Relaxed surfaces of TcTi2O6 (P2/m)

Miller indices refer to the conventional cell with roughly a = 14.6 Å, b = 3.0 Å, c = 18.5 Å, beta = 108.4°. A slab's termination, or an adsorbate's site, needn't be the most stable one. Unless it was free, the lattice is the bulk crystal's, which may come from another functional.

A (100) slab (96 O, 16 Tc and 32 Ti atoms), relaxed in r2SCAN with the first 50 atoms held:
144
Lattice="5.9495 0 0 2.9747 18.5409 0 0 0 28.1696" pbc="T T F"
O 1.494 0.958 11.94
O 4.469 0.958 11.94
O 4.465 14.778 11.91
O 7.44 14.778 11.91
O 1.494 5.58 11.993
O 4.469 5.58 11.993
O 4.464 10.163 11.979
O 7.439 10.163 11.979
Tc 2.957 13.837 12.842
Tc 5.931 13.837 12.842
Tc 0.014 0.009 12.88
Tc 2.989 0.009 12.88
Ti 2.941 4.684 12.871
Ti 5.916 4.684 12.871
Ti 2.972 9.293 12.902
Ti 5.947 9.293 12.902
O 1.503 3.795 13.787
O 4.478 3.795 13.787
O 1.489 8.373 13.77
O 4.463 8.373 13.77
O 4.454 12.909 13.799
O 7.429 12.909 13.799
O 4.458 17.613 13.816
O 7.433 17.613 13.816
O 2.995 1.437 14.266
O 5.97 1.437 14.266
O 2.977 6.088 14.307
O 5.951 6.088 14.307
O 2.975 10.644 14.311
O 5.95 10.644 14.311
O 2.996 15.25 14.254
O 5.971 15.25 14.254
Tc 1.48 2.373 15.2
Tc 4.454 2.373 15.2
Ti 1.488 6.986 15.177
Ti 4.463 6.986 15.177
Ti 4.463 11.555 15.23
Ti 7.438 11.555 15.23
Tc 4.454 16.168 15.207
Tc 7.429 16.168 15.207
O 2.975 7.897 16.096
O 5.95 7.897 16.096
O 2.977 12.452 16.1
O 5.951 12.452 16.1
O 2.995 17.104 16.141
O 5.97 17.104 16.141
O 2.996 3.291 16.153
O 5.971 3.291 16.153
O 1.483 0.928 16.591
O 4.458 0.928 16.591
O 4.457 14.363 7.244
O 7.432 14.363 7.244
O 1.485 0.697 7.338
O 4.46 0.697 7.338
O 4.465 9.836 7.316
O 7.44 9.836 7.316
O 1.491 5.299 7.356
O 4.466 5.299 7.356
Ti 2.969 13.921 8.229
Ti 5.943 13.921 8.229
Ti 2.973 0.191 8.301
Ti 5.947 0.191 8.301
Ti 2.979 4.796 8.32
Ti 5.953 4.796 8.32
Ti 2.977 9.342 8.285
Ti 5.952 9.342 8.285
O 4.456 17.522 9.043
O 7.431 17.522 9.043
O 1.491 3.603 9.107
O 4.466 3.603 9.107
O 1.491 8.178 9.098
O 4.465 8.178 9.098
O 4.461 12.784 9.096
O 7.436 12.784 9.096
O 2.966 15.229 9.535
O 5.94 15.229 9.535
O 2.977 1.401 9.689
O 5.951 1.401 9.689
O 2.979 5.995 9.702
O 5.954 5.995 9.702
O 2.976 10.57 9.654
O 5.951 10.57 9.654
Ti 1.488 2.428 10.545
Ti 4.463 2.428 10.545
Ti 4.456 11.575 10.521
Ti 7.431 11.575 10.521
Tc 4.456 16.235 10.486
Tc 7.431 16.235 10.486
Ti 1.49 7.032 10.57
Ti 4.464 7.032 10.57
O 2.978 7.869 11.444
O 5.953 7.869 11.444
O 2.977 12.426 11.408
O 5.952 12.426 11.408
O 2.955 17.137 11.438
O 5.93 17.137 11.438
O 2.979 3.264 11.457
O 5.953 3.264 11.457
O 4.464 10.168 16.643
O 7.439 10.168 16.643
O 4.472 14.741 16.638
O 7.447 14.741 16.638
O 1.476 5.636 16.655
O 4.451 5.636 16.655
Tc 0.006 0.017 17.536
Tc 2.981 0.017 17.536
Ti 2.976 9.294 17.52
Ti 5.951 9.294 17.52
Ti 2.974 13.897 17.54
Ti 5.949 13.897 17.54
Tc 2.949 4.703 17.597
Tc 5.924 4.703 17.597
O 1.491 8.302 18.397
O 4.465 8.302 18.397
O 4.469 12.903 18.407
O 7.444 12.903 18.407
O 1.499 3.671 18.496
O 4.474 3.671 18.496
O 4.461 17.565 18.498
O 7.435 17.565 18.498
O 2.929 1.298 19.015
O 5.903 1.298 19.015
O 2.979 10.497 18.968
O 5.954 10.497 18.968
O 2.98 15.124 18.954
O 5.955 15.124 18.954
O 2.983 5.933 19.096
O 5.958 5.933 19.096
Ti 1.492 7.134 19.827
Ti 4.467 7.134 19.827
Ti 4.468 11.656 19.772
Ti 7.443 11.656 19.772
Ti 4.464 16.26 19.81
Ti 7.438 16.26 19.81
Tc 1.476 2.38 19.895
Tc 4.45 2.38 19.895
O 2.981 12.16 20.741
O 5.955 12.16 20.741
O 2.981 7.669 20.779
O 5.956 7.669 20.779
O 2.978 16.725 20.789
O 5.952 16.725 20.789
O 2.955 2.935 20.94
O 5.93 2.935 20.94

A (10-1) slab (96 O, 16 Tc and 32 Ti atoms), relaxed in r2SCAN with the first 60 atoms held:
144
Lattice="5.9495 0 0 2.9747 19.6463 0 0 0 27.2587" pbc="T T F"
O 1.491 0.411 12.031
O 4.465 0.411 12.031
O 1.491 2.945 12.018
O 4.466 2.945 12.018
Ti 1.486 4.91 11.958
Ti 4.46 4.91 11.958
O 1.494 6.905 11.96
O 4.469 6.905 11.96
Ti 2.941 8.159 11.971
Ti 5.916 8.159 11.971
O 1.503 9.436 11.951
O 4.478 9.436 11.951
Tc 4.454 11.44 11.955
Tc 7.429 11.44 11.955
O 4.458 13.446 11.991
O 7.433 13.446 11.991
Tc 2.989 14.77 11.991
Tc 5.964 14.77 11.991
O 4.469 16.106 11.996
O 7.443 16.106 11.996
Ti 4.461 18.074 12.033
Ti 7.436 18.074 12.033
Ti 2.974 1.669 12.056
Ti 5.949 1.669 12.056
O 2.979 4.934 13.252
O 5.954 4.934 13.252
O 2.995 11.443 13.277
O 5.97 11.443 13.277
O 2.98 18.064 13.311
O 5.954 18.064 13.311
O 2.98 8.181 13.948
O 5.954 8.181 13.948
O 2.979 1.664 14.006
O 5.954 1.664 14.006
O 2.995 14.802 13.981
O 5.97 14.802 13.981
O 1.491 3.653 15.24
O 4.466 3.653 15.24
Ti 2.974 4.93 15.203
Ti 5.949 4.93 15.203
O 1.491 6.187 15.228
O 4.465 6.187 15.228
Ti 1.486 8.171 15.226
Ti 4.461 8.171 15.226
Ti 1.486 1.689 15.301
Ti 4.46 1.689 15.301
O 4.469 10.139 15.263
O 7.443 10.139 15.263
Tc 2.989 11.474 15.267
Tc 5.964 11.474 15.267
O 4.458 12.799 15.267
O 7.433 12.799 15.267
Tc 4.454 14.805 15.303
Tc 7.429 14.805 15.303
O 4.478 16.809 15.308
O 7.453 16.809 15.308
Ti 2.941 18.086 15.287
Ti 5.916 18.086 15.287
O 4.469 19.339 15.299
O 7.444 19.339 15.299
O 2.973 14.806 7.405
O 5.948 14.806 7.405
O 2.973 8.173 7.531
O 5.948 8.175 7.531
O 2.969 1.645 7.606
O 5.944 1.643 7.606
O 1.485 6.114 8.543
O 4.461 6.114 8.544
O 4.455 10.205 8.535
O 7.429 10.203 8.534
O 4.458 12.763 8.53
O 7.432 12.764 8.53
O 1.486 3.698 8.577
O 4.459 3.699 8.577
Ti 1.482 8.158 8.599
Ti 4.457 8.156 8.599
Tc 4.467 14.802 8.586
Tc 7.442 14.802 8.586
O 4.453 16.837 8.613
O 7.427 16.837 8.613
O 4.457 19.254 8.617
O 7.43 19.254 8.617
Ti 1.473 1.658 8.67
Ti 4.447 1.658 8.67
Tc 2.963 11.479 8.727
Tc 5.938 11.478 8.727
Ti 2.974 4.913 8.839
Ti 5.949 4.906 8.839
Ti 2.973 18.065 8.903
Ti 5.948 18.062 8.903
O 2.981 8.151 10.048
O 5.956 8.151 10.048
O 2.932 14.777 10.018
O 5.908 14.777 10.018
O 2.98 1.668 10.127
O 5.956 1.668 10.127
O 3.005 11.472 10.613
O 5.98 11.471 10.614
O 2.976 4.912 10.669
O 5.951 4.912 10.669
O 2.976 18.067 10.729
O 5.951 18.069 10.729
O 2.976 8.177 16.53
O 5.951 8.176 16.529
O 2.976 1.687 16.59
O 5.951 1.686 16.59
O 3.005 14.773 16.645
O 5.98 14.773 16.645
O 2.981 4.93 17.131
O 5.955 4.93 17.132
O 2.932 11.468 17.241
O 5.908 11.467 17.24
O 2.981 18.094 17.211
O 5.956 18.094 17.211
Ti 2.975 1.692 18.42
Ti 5.949 1.686 18.42
Ti 2.973 8.18 18.356
Ti 5.948 8.183 18.356
Tc 2.963 14.766 18.532
Tc 5.938 14.766 18.531
Ti 1.472 4.941 18.589
Ti 4.448 4.94 18.589
O 1.481 6.991 18.642
O 4.457 6.991 18.642
O 1.478 9.408 18.645
O 4.453 9.408 18.645
O 1.486 0.484 18.715
O 4.459 0.485 18.716
O 1.485 2.9 18.682
O 4.46 2.9 18.682
Tc 4.467 11.443 18.673
Tc 7.442 11.442 18.673
O 4.458 13.481 18.729
O 7.432 13.481 18.728
O 4.455 16.04 18.724
O 7.429 16.041 18.725
Ti 4.457 18.089 18.66
Ti 7.432 18.087 18.66
O 2.969 4.956 19.653
O 5.944 4.954 19.653
O 2.973 18.072 19.727
O 5.948 18.07 19.728
O 2.973 11.439 19.853
O 5.948 11.439 19.853

A (001) slab (96 O, 16 Tc and 32 Ti atoms), relaxed in r2SCAN with the first 104 atoms held:
144
Lattice="5.9495 0 0 0 14.6331 0 0 0 35.981" pbc="T T F"
O 1.48 3.116 11.643
O 4.454 3.116 11.643
O 0.005 5.517 11.938
O 2.98 5.517 11.938
O 0.005 12.145 12.259
O 2.98 12.145 12.259
O 1.503 14.492 12.492
O 4.478 14.492 12.492
Tc 2.957 3.731 12.827
Tc 5.931 3.731 12.827
Ti 1.486 10.997 12.82
Ti 4.461 10.997 12.82
O 1.485 7.518 13.161
O 4.459 7.518 13.161
O 0.001 9.868 13.381
O 2.976 9.868 13.381
O 0.021 1.943 13.719
O 2.996 1.943 13.719
O 1.491 4.316 14.014
O 4.465 4.316 14.014
Tc 1.48 0.748 14.288
Tc 4.454 0.748 14.288
Ti 0.023 8.096 14.275
Ti 2.998 8.096 14.275
O 1.494 11.841 14.598
O 4.469 11.841 14.598
O 0.02 14.199 14.88
O 2.995 14.199 14.88
O 2.965 6.36 15.225
O 5.94 6.36 15.225
O 1.478 8.653 15.425
O 4.452 8.653 15.425
Tc 1.485 5.176 15.823
Tc 4.46 5.176 15.823
Tc 0.014 12.432 15.795
Tc 2.989 12.432 15.795
O 1.483 1.61 16.099
O 4.458 1.61 16.099
O 2.952 3.973 16.379
O 5.927 3.973 16.379
O 2.952 10.66 16.701
O 5.927 10.66 16.701
O 1.483 13.023 16.981
O 4.458 13.023 16.981
Tc 0.014 2.201 17.285
Tc 2.989 2.201 17.285
Tc 1.485 9.457 17.257
Tc 4.46 9.457 17.257
O 1.478 5.981 17.655
O 4.452 5.981 17.655
O 2.965 8.273 17.855
O 5.94 8.273 17.855
O 0.02 0.434 18.2
O 2.995 0.434 18.2
O 1.494 2.792 18.482
O 4.469 2.792 18.482
Ti 0.023 6.537 18.805
Ti 2.998 6.537 18.805
Tc 1.48 13.885 18.792
Tc 4.454 13.885 18.792
O 1.491 10.317 19.066
O 4.465 10.317 19.066
O 0.021 12.69 19.361
O 2.996 12.69 19.361
O 0.001 4.766 19.699
O 2.976 4.766 19.699
O 1.485 7.115 19.919
O 4.459 7.115 19.919
Ti 1.486 3.636 20.26
Ti 4.461 3.636 20.26
Tc 2.957 10.903 20.254
Tc 5.931 10.903 20.254
O 1.503 0.141 20.589
O 4.478 0.141 20.589
O 0.005 2.488 20.822
O 2.98 2.488 20.822
O 0.005 9.116 21.142
O 2.98 9.116 21.142
O 1.48 11.517 21.437
O 4.454 11.517 21.437
Ti 2.941 0.729 21.722
Ti 5.916 0.729 21.722
Ti 1.466 7.977 21.721
Ti 4.441 7.977 21.721
O 1.491 4.523 22.035
O 4.465 4.523 22.035
O 0.002 6.861 22.278
O 2.977 6.861 22.278
O 0.002 13.555 22.599
O 2.977 13.555 22.599
O 1.494 1.277 22.849
O 4.469 1.277 22.849
Ti 2.974 5.061 23.172
Ti 5.949 5.061 23.172
Ti 1.488 12.445 23.175
Ti 4.463 12.445 23.175
O 1.489 8.92 23.465
O 4.464 8.92 23.465
O 0 11.285 23.748
O 2.975 11.285 23.748
O 0.005 3.313 24.038
O 2.979 3.313 24.038
O 1.491 5.664 24.298
O 4.466 5.664 24.298
O 1.485 4.914 7.297
O 4.46 4.914 7.297
Ti 2.973 5.019 8.391
Ti 5.948 5.019 8.391
O 2.971 3.254 9.138
O 5.945 3.254 9.138
O 1.485 5.777 9.543
O 4.46 5.777 9.543
Ti 1.484 2.281 10.036
Ti 4.459 2.281 10.036
O 2.973 1.113 10.289
O 5.947 1.113 10.289
O 1.489 13.385 10.273
O 4.464 13.385 10.273
O 2.971 7.786 10.838
O 5.946 7.786 10.839
Ti 1.476 6.76 11.225
Ti 4.451 6.76 11.225
Ti 2.964 13.881 11.235
Ti 5.939 13.881 11.235
Ti 0.001 9.539 24.72
Ti 2.976 9.539 24.72
Ti 1.484 2.058 24.766
Ti 4.459 2.058 24.766
O 0.002 1.036 25.162
O 2.976 1.036 25.162
O 0.002 7.663 25.664
O 2.977 7.663 25.664
O 1.488 10.006 25.701
O 4.463 10.006 25.701
Ti 1.49 6.502 25.898
Ti 4.465 6.502 25.898
O 1.488 3.039 26.441
O 4.463 3.039 26.441
O 0.002 5.544 26.823
O 2.977 5.544 26.823
Ti 0.003 3.796 27.594
Ti 2.978 3.796 27.594
O 1.489 3.907 28.686
O 4.464 3.906 28.687
